Relaxed structures: Imm2 Cu2SnTe3(010) on P-43m Cu3TaS4(110)

3 cells of Cu2SnTe3(010) on 2 of Cu3TaS4(110), with [10-1] along [1-10]; the film is strained by +4.2% and +2.3% in the plane and −2.4% along its normal. The learned potential PET-MAD placed the film on the substrate, for up to three pairs of terminations. DFT then relaxed up to 6 Å on each side of the interface, with the rest of the substrate held and the rest of the film rigid, and the same atoms of each slab alone.

The interface (42 Cu, 40 S, 6 Sn, 10 Ta and 18 Te atoms), relaxed in r2SCAN+rVV10:
116
Lattice="0 7.7047 0 -10.8961 0 0 0 0 44.8" pbc="T T F"
S -6.725 4.212 6.657
S -1.277 4.212 6.657
Cu -7.927 6 7.108
Cu -2.478 6 7.108
S -9.53 2.035 8.516
S -4.082 2.035 8.516
Ta -8.155 3.852 8.472
Ta -2.707 3.852 8.472
Cu -10.88 3.923 8.57
Cu -5.432 3.923 8.57
S -9.494 5.798 8.657
S -4.046 5.798 8.657
Cu -8.243 1.918 10.433
Cu -2.795 1.918 10.433
S -6.86 3.804 10.388
S -1.412 3.804 10.388
Cu -8.118 5.724 10.509
Cu -2.67 5.724 10.509
S -6.843 7.703 10.507
S -1.395 7.703 10.507
Ta -8.172 0 12.387
Cu -5.448 0 12.387
Ta -2.724 0 12.387
Cu 0 0 12.387
S -9.505 1.885 12.387
S -4.057 1.885 12.387
S -9.505 5.819 12.387
S -4.057 5.819 12.387
S -6.839 0 14.272
S -1.391 0 14.272
Cu -8.172 1.926 14.313
Cu -2.724 1.926 14.313
Cu -8.172 5.779 14.313
Cu -2.724 5.779 14.313
S -6.839 3.852 14.354
S -1.391 3.852 14.354
S -9.505 1.967 16.239
S -4.057 1.967 16.239
Ta -8.172 3.852 16.239
Cu -5.448 3.852 16.239
Ta -2.724 3.852 16.239
Cu 0 3.852 16.239
S -9.505 5.738 16.239
S -4.057 5.738 16.239
S -6.839 3.852 18.125
S -1.391 3.852 18.125
S -6.839 0 18.206
S -1.391 0 18.206
Cu -8.172 1.926 18.165
Cu -2.724 1.926 18.165
Cu -8.172 5.779 18.165
Cu -2.724 5.779 18.165
Ta -8.172 0 20.091
Cu -5.448 0 20.091
Ta -2.724 0 20.091
Cu 0 0 20.091
S -9.505 1.885 20.091
S -4.057 1.885 20.091
S -9.505 5.819 20.091
S -4.057 5.819 20.091
S -1.382 0.046 21.968
Cu -8.29 1.884 21.996
Cu -2.599 2.052 21.997
Cu -2.776 5.829 22
S -6.845 7.69 21.979
S -6.84 3.716 22.053
S -1.346 4.032 22.086
Cu -8.045 5.705 22.103
S -9.71 2.015 23.818
Cu -5.345 3.689 23.82
S -4.229 5.791 23.802
Cu -10.764 4.143 23.932
S -3.771 2.061 23.959
Ta -8.057 3.557 24.029
Ta -2.654 4.079 23.996
S -9.026 5.66 24.251
Cu -2.859 6.535 25.457
S -1.323 4.886 25.709
S -6.525 3.169 25.755
Cu -7.646 5.131 26.083
Te -2.956 0.999 26.942
Cu -5.497 1.638 27.208
Cu -1.702 3.308 27.346
Te -9.977 3.576 27.506
Te -6.582 6.806 27.567
Cu -8.931 5.825 28.053
Te -2.63 4.695 29.422
Sn -2.049 7.561 29.401
Te -6.186 2.331 29.586
Sn -5.507 5.13 29.561
Te -10.068 7.378 29.624
Sn -9.054 2.374 29.742
Cu -5.393 1.055 31.714
Cu -1.824 3.612 31.657
Cu -9.062 6.158 31.719
Te -2.807 1.182 31.766
Te -10.109 3.785 31.878
Te -6.462 6.39 31.851
Te -6.457 2.504 33.564
Te -2.825 5.072 33.564
Te -10.089 7.64 33.564
Cu -9.06 2.332 33.698
Cu -5.428 4.901 33.698
Cu -1.796 7.469 33.698
Te -2.662 0.976 35.842
Sn -5.533 1.183 35.844
Te -9.926 3.544 35.842
Sn -1.901 3.751 35.844
Te -6.294 6.112 35.842
Sn -9.165 6.319 35.844
Cu -8.792 1.931 37.432
Cu -5.16 4.499 37.432
Cu -1.528 7.067 37.432
Te -6.404 2.409 38.139
Te -2.772 4.977 38.139
Te -10.036 7.545 38.139

The strained slab of Imm2 Cu2SnTe3(010) alone (12 Cu, 6 Sn and 18 Te atoms), relaxed in r2SCAN+rVV10:
36
Lattice="0 7.7047 0 -10.8961 0 0 0 0 24" pbc="T T F"
Te -2.742 1.141 6.588
Te -10.006 3.709 6.588
Te -6.373 6.278 6.588
Cu -5.117 0.648 7.27
Cu -1.486 3.216 7.269
Cu -8.749 5.785 7.269
Te -6.258 2.25 8.844
Te -2.626 4.818 8.844
Te -9.89 7.386 8.844
Sn -9.134 2.465 8.882
Sn -5.502 5.033 8.882
Sn -1.87 7.601 8.882
Cu -5.406 1.054 10.994
Cu -1.774 3.623 10.995
Cu -9.038 6.191 10.994
Te -2.804 1.229 11.147
Te -10.068 3.797 11.147
Te -6.436 6.365 11.147
Te -6.433 2.504 12.874
Te -2.8 5.072 12.874
Te -10.065 7.64 12.874
Cu -9.036 2.333 13.008
Cu -5.404 4.901 13.008
Cu -1.772 7.469 13.008
Te -2.637 0.976 15.152
Sn -5.509 1.183 15.154
Te -9.902 3.545 15.152
Sn -1.877 3.751 15.154
Te -6.269 6.113 15.152
Sn -9.141 6.32 15.154
Cu -8.767 1.931 16.743
Cu -5.135 4.499 16.743
Cu -1.503 7.067 16.743
Te -6.38 2.409 17.45
Te -2.747 4.977 17.45
Te -10.012 7.545 17.45
